Relaxed structures: KTa0.25Sb0.75O3/KTa0.5Sb0.5O3 on KTa0.75Sb0.25O3(001)

Each layer is strained to the substrate's lattice, and an alloy is one ordered cell. In a superlattice, the layers' middles were held while the interfaces relaxed.

Bulk KTa0.5Sb0.5O3, strained in its (001) plane, started from a⁻a⁻c⁻ tilts (KTa0.5Sb0.5O3), relaxed in r2SCAN:
{"group": "I4/mmm", "cell": {"a": 5.634, "c": 7.94}, "sites": [["K", "4d", 0, 0.5, 0.25], ["O", "4e", 0, 0, 0.25], ["O", "8h", 0.2499, 0.2499, 0], ["Sb", "2b", 0, 0, 0.5], ["Ta", "2a", 0, 0, 0]]}

A superlattice of the two layers (24 K, 72 O, 15 Sb and 9 Ta atoms), relaxed in r2SCAN:
120
Lattice="5.634 0 0 0 5.634 0 0.0003 0.0001 47.5885" pbc="T T T"
Ta 0 0 -0.001
O 1.408 1.408 -0.002
O 4.226 1.408 -0.002
Sb 2.817 2.817 0.001
O 1.408 4.226 -0.002
O 4.226 4.226 -0.002
O 0 0 1.985
K 2.817 0 1.992
K 0 2.817 1.992
O 2.817 2.817 1.985
Sb 0 0 3.961
O 1.409 1.409 3.961
O 4.225 1.409 3.961
Sb 2.817 2.817 3.962
O 1.409 4.225 3.961
O 4.225 4.225 3.961
O 0 0 5.938
K 2.817 0 5.931
K 0 2.817 5.931
O 2.817 2.817 5.938
Ta 0 0 7.922
O 1.409 1.409 7.922
O 4.225 1.409 7.922
Sb 2.817 2.817 7.922
O 1.409 4.225 7.922
O 4.225 4.225 7.922
O 0 0 9.906
K 2.817 0 9.913
K 0 2.817 9.913
O 2.817 2.817 9.906
Sb 0 0 11.883
O 1.409 1.409 11.883
O 4.225 1.409 11.883
Sb 2.817 2.817 11.883
O 1.409 4.225 11.883
O 4.225 4.225 11.883
O 0 0 13.859
K 2.817 0 13.853
K 0 2.817 13.853
O 2.817 2.817 13.859
Ta 0 0 15.844
O 1.409 1.409 15.844
O 4.225 1.409 15.844
Sb 2.817 2.817 15.844
O 1.408 4.226 15.844
O 4.225 4.226 15.844
O 0 0 17.829
K 2.817 0 17.835
K 0 2.817 17.835
O 2.817 2.817 17.829
Sb 0 0 19.806
O 1.409 1.41 19.805
O 4.225 1.409 19.805
Sb 2.817 2.817 19.805
O 1.409 4.225 19.805
O 4.225 4.225 19.805
O 0 0 21.783
K 2.817 0 21.776
K 0 2.817 21.776
O 2.817 2.817 21.782
Ta 0 0 23.769
O 1.408 1.408 23.769
O 4.226 1.408 23.77
Sb 2.817 2.817 23.766
O 1.408 4.226 23.769
O 4.226 4.226 23.77
O 0 0 25.753
K 2.817 0 25.753
K 0 2.817 25.753
O 2.817 2.817 25.753
Sb 0 0 27.739
O 1.409 1.409 27.738
O 4.225 1.409 27.738
Ta 2.817 2.817 27.738
O 1.409 4.225 27.738
O 4.225 4.225 27.738
O 0 0 29.724
K 2.817 0 29.724
K 0 2.817 29.724
O 2.817 2.817 29.723
Ta 0 0 31.709
O 1.408 1.408 31.709
O 4.226 1.408 31.709
Sb 2.817 2.817 31.709
O 1.408 4.226 31.709
O 4.226 4.226 31.709
O 0 0 33.694
K 2.817 0 33.694
K 0 2.817 33.694
O 2.817 2.817 33.695
Sb 0 0 35.679
O 1.409 1.409 35.679
O 4.225 1.409 35.679
Ta 2.817 2.817 35.679
O 1.409 4.225 35.679
O 4.225 4.225 35.679
O 0 0 37.664
K 2.817 0 37.664
K 0 2.817 37.664
O 2.817 2.817 37.664
Ta 0 0 39.649
O 1.408 1.408 39.649
O 4.226 1.408 39.649
Sb 2.817 2.817 39.649
O 1.408 4.226 39.649
O 4.226 4.226 39.649
O 0 0 41.634
K 2.817 0 41.634
K 0 2.817 41.634
O 2.817 2.817 41.634
Sb 0 0 43.619
O 1.409 1.409 43.619
O 4.225 1.409 43.619
Ta 2.817 2.817 43.62
O 1.409 4.225 43.619
O 4.225 4.225 43.619
O 0 0 45.604
K 2.817 0 45.604
K 0 2.817 45.604
O 2.817 2.817 45.604
